Relaxed surfaces of Ti2ZnN (P63/mmc)

Miller indices refer to the conventional cell with roughly a = 3.0 Å, c = 13.5 Å. A slab's termination, or an adsorbate's site, needn't be the most stable one. Unless it was free, the lattice is the bulk crystal's, which may come from another functional.

A (0001) slab with Cl added as an adsorbate (ClN8Ti16Zn8), relaxed in r2SCAN with the first 16 atoms held:
33
Lattice="6.0098 0 0 -3.0049 5.2047 0 0 0 25.8016" pbc="T T F"
Zn 0 1.735 6.161
Zn 3.005 1.735 6.161
Zn -1.502 4.337 6.161
Zn 1.502 4.337 6.161
Ti 1.502 0.867 8.276
Ti 4.507 0.867 8.276
Ti 0 3.47 8.276
Ti 3.005 3.47 8.276
N 0 0 9.426
N 3.005 0 9.426
N -1.502 2.602 9.426
N 1.502 2.602 9.426
Ti 0 1.735 10.55
Ti 3.005 1.735 10.55
Ti -1.502 4.337 10.55
Ti 1.502 4.337 10.55
Zn 1.491 0.874 12.766
Zn 4.519 0.874 12.766
Zn 0 3.457 12.766
Zn 3.005 3.47 12.752
Ti 0 1.735 14.987
Ti 3.005 1.742 14.969
Ti -1.509 4.334 14.969
Ti 1.509 4.334 14.969
N 3.005 0 16.044
N 0 0 16.115
N -1.502 2.602 16.115
N 1.502 2.602 16.115
Ti 1.537 0.847 17.221
Ti 4.473 0.847 17.221
Ti 0 3.51 17.221
Ti 3.005 3.47 17.23
Cl 0 1.735 18.982

A (0001) slab with Cl added as an adsorbate (ClN8Ti16Zn8), relaxed in r2SCAN with the first 16 atoms held:
33
Lattice="6.0098 0 0 -3.0049 5.2047 0 0 0 25.8016" pbc="T T F"
Zn 0 1.735 6.161
Zn 3.005 1.735 6.161
Zn -1.502 4.337 6.161
Zn 1.502 4.337 6.161
Ti 1.502 0.867 8.276
Ti 4.507 0.867 8.276
Ti 0 3.47 8.276
Ti 3.005 3.47 8.276
N 0 0 9.426
N 3.005 0 9.426
N -1.502 2.602 9.426
N 1.502 2.602 9.426
Ti 0 1.735 10.55
Ti 3.005 1.735 10.55
Ti -1.502 4.337 10.55
Ti 1.502 4.337 10.55
Zn 1.499 0.866 12.762
Zn 4.511 0.866 12.762
Zn 0 3.47 12.752
Zn 3.005 3.474 12.762
Ti 0 1.741 14.971
Ti 3.005 1.735 14.98
Ti -1.498 4.334 14.971
Ti 1.498 4.334 14.971
N 0 0 16.06
N -1.499 2.605 16.087
N 1.499 2.605 16.087
N 0 5.2 16.087
Ti 1.514 0.874 17.244
Ti 4.495 0.874 17.244
Ti 0 3.47 17.203
Ti 3.005 3.456 17.244
Cl 0 0 19.027
